Relaxed structures: I-42d CuAlS2(110) on Fd-3m C(110)

2 cells of CuAlS2(110) on 9 of C(110), with [1-10] along [1-1-4]; the film is strained by +2.2% and +1.2% in the plane and −1.4% along its normal. The learned potential PET-MAD placed the film on the substrate, for up to three pairs of terminations. DFT then relaxed up to 6 Å on each side of the interface, with the rest of the substrate held and the rest of the film rigid, and the same atoms of each slab alone.

The strained slab of I-42d CuAlS2(110) alone (20 Al, 20 Cu and 40 S atoms), relaxed in r2SCAN+rVV10:
80
Lattice="2.5165 7.1176 0 -10.0658 3.5588 0 0 0 30.24" pbc="T T F"
S -4.125 1.633 6.527
S -7.9 6.971 6.527
S -9.176 3.464 6.862
S -2.885 5.243 6.862
Cu -2.629 3.029 7.359
Al -7.673 5.022 7.425
Al -1.381 6.801 7.425
Cu -6.404 8.367 7.359
Cu -5.196 1.907 8.507
Cu 1.096 3.686 8.507
S -5.966 4.215 8.633
S 0.325 5.994 8.633
Al -0.396 0.267 8.658
S -0.932 2.487 8.725
Al -4.17 5.606 8.658
S -4.707 7.825 8.725
S -4.098 1.648 10.548
Al -2.243 2.978 10.512
S -9.187 3.38 10.508
Cu -7.296 4.726 10.456
S -2.896 5.16 10.508
Cu -1.005 6.505 10.456
S -7.872 6.986 10.548
Al -6.017 8.316 10.512
S -0.979 2.545 12.337
S -4.754 7.884 12.337
Cu -0.388 0.303 12.356
Al -5.41 2.078 12.36
Al 0.881 3.857 12.36
S -6.03 4.266 12.383
Cu -4.162 5.641 12.356
S 0.261 6.046 12.383
S -4.141 1.598 14.176
Cu -2.273 2.975 14.198
S -9.159 3.436 14.222
Al -7.298 4.747 14.198
S -2.868 5.216 14.222
Al -1.007 6.526 14.198
S -7.916 6.936 14.176
Cu -6.048 8.313 14.198
Al -0.378 0.298 16.04
Cu -5.42 2.083 16.035
Cu 0.871 3.862 16.035
S -6.012 4.325 16.017
Al -4.152 5.636 16.04
S 0.279 6.104 16.017
S -0.997 2.487 16.063
S -4.772 7.825 16.063
S -4.126 1.657 17.902
Al -2.265 2.967 17.878
S -9.174 3.377 17.856
Cu -7.306 4.755 17.878
S -2.883 5.157 17.856
Cu -1.015 6.534 17.878
S -7.901 6.995 17.902
Al -6.04 8.306 17.878
Al -5.383 2.091 19.733
S -0.943 2.533 19.684
Al 0.908 3.871 19.733
S -6.036 4.273 19.718
S 0.255 6.052 19.718
S -4.718 7.872 19.684
Cu -0.385 0.284 19.796
Cu -4.16 5.622 19.796
S -4.068 1.597 21.509
S -7.843 6.935 21.509
S -9.108 3.313 21.596
Al -7.326 4.713 21.563
S -2.817 5.092 21.596
Al -1.035 6.492 21.563
Cu -2.015 2.761 21.722
Cu -5.79 8.1 21.722
Al -0.759 0.576 22.774
Cu -5.786 2.142 22.841
Cu 0.505 3.922 22.841
Al -4.534 5.914 22.774
S -6.025 4.355 23.345
S 0.266 6.134 23.345
S -0.955 2.505 23.706
S -4.73 7.844 23.706
